Relaxed surfaces of Al2BiSb (I-42d)

Miller indices refer to the conventional cell with roughly a = 6.3 Å, c = 12.7 Å. A slab's termination, or an adsorbate's site, needn't be the most stable one. Unless it was free, the lattice is the bulk crystal's, which may come from another functional.

A (110) slab with O added as an adsorbate (Al8Bi4OSb4), relaxed in r2SCAN+rVV10 with the first 8 atoms held:
17
Lattice="7.649 0 0 -2.5474 7.2123 0 0 0 21.166" pbc="T T F"
Sb 0.006 0.004 5.729
Bi 2.605 3.557 5.688
Al 0.252 2.498 6.609
Al 2.839 6.133 6.574
Al -1.451 6.389 8.031
Al 3.679 2.862 8.137
Bi 3.68 0.101 8.322
Sb 6.237 3.708 8.283
Bi 7.532 0.161 10.437
Sb 2.551 3.726 10.411
Al -0.011 3.004 10.46
Al 2.397 6.434 10.672
O -0.703 4.165 11.598
Al -1.06 5.85 12.11
Al 3.853 2.334 12.286
Sb 1.181 7.009 12.994
Bi 5.999 3.52 13.576

A (110) slab with O added as an adsorbate (Al8Bi4OSb4), relaxed in r2SCAN+rVV10 with the first 8 atoms held:
17
Lattice="7.649 0 0 -2.5474 7.2123 0 0 0 21.166" pbc="T T F"
Sb 0.006 0.004 5.729
Bi 2.605 3.557 5.688
Al 0.252 2.498 6.609
Al 2.839 6.133 6.574
Al -1.451 6.389 8.031
Al 3.679 2.862 8.137
Bi 3.68 0.101 8.322
Sb 6.237 3.708 8.283
Bi 7.49 0.059 10.437
Sb 2.429 3.572 10.401
Al 2.325 6.221 10.538
Al -0.194 2.826 10.567
O 0.999 6.526 11.678
Al -0.744 6.303 12.148
Al 4.123 2.761 12.297
Bi -1.084 3.714 13.039
Sb 3.714 0.403 13.544

A (110) slab with S added as an adsorbate (Al8Bi4SSb4), relaxed in r2SCAN+rVV10 with the first 8 atoms held:
17
Lattice="7.649 0 0 -2.5474 7.2123 0 0 0 21.166" pbc="T T F"
Sb 0.006 0.004 5.729
Bi 2.605 3.557 5.688
Al 0.252 2.498 6.609
Al 2.839 6.133 6.574
Al -1.451 6.389 8.031
Al 3.679 2.862 8.137
Bi 3.68 0.101 8.322
Sb 6.237 3.708 8.283
Sb 2.355 3.628 10.35
Bi 7.601 0.027 10.434
Al 2.411 6.318 10.489
Al -0.246 2.836 10.592
Al -0.854 5.958 12.196
Al 3.79 4.137 12.501
Sb 1.438 7.155 12.824
Bi 6.349 3.452 13.1
S 2.68 5.327 13.988

A (110) slab with S added as an adsorbate (Al8Bi4SSb4), relaxed in r2SCAN+rVV10 with the first 8 atoms held:
17
Lattice="7.649 0 0 -2.5474 7.2123 0 0 0 21.166" pbc="T T F"
Sb 0.006 0.004 5.729
Bi 2.605 3.557 5.688
Al 0.252 2.498 6.609
Al 2.839 6.133 6.574
Al -1.451 6.389 8.031
Al 3.679 2.862 8.137
Bi 3.68 0.101 8.322
Sb 6.237 3.708 8.283
Sb 2.361 3.662 10.324
Bi -0.028 0.109 10.392
Al 2.507 6.32 10.503
Al -0.231 2.883 10.575
Al 3.79 2.777 12.369
Al -0.968 6.241 12.366
S 1.415 6.241 12.519
Bi 6.345 3.554 13.045
Sb 2.838 0.813 13.966
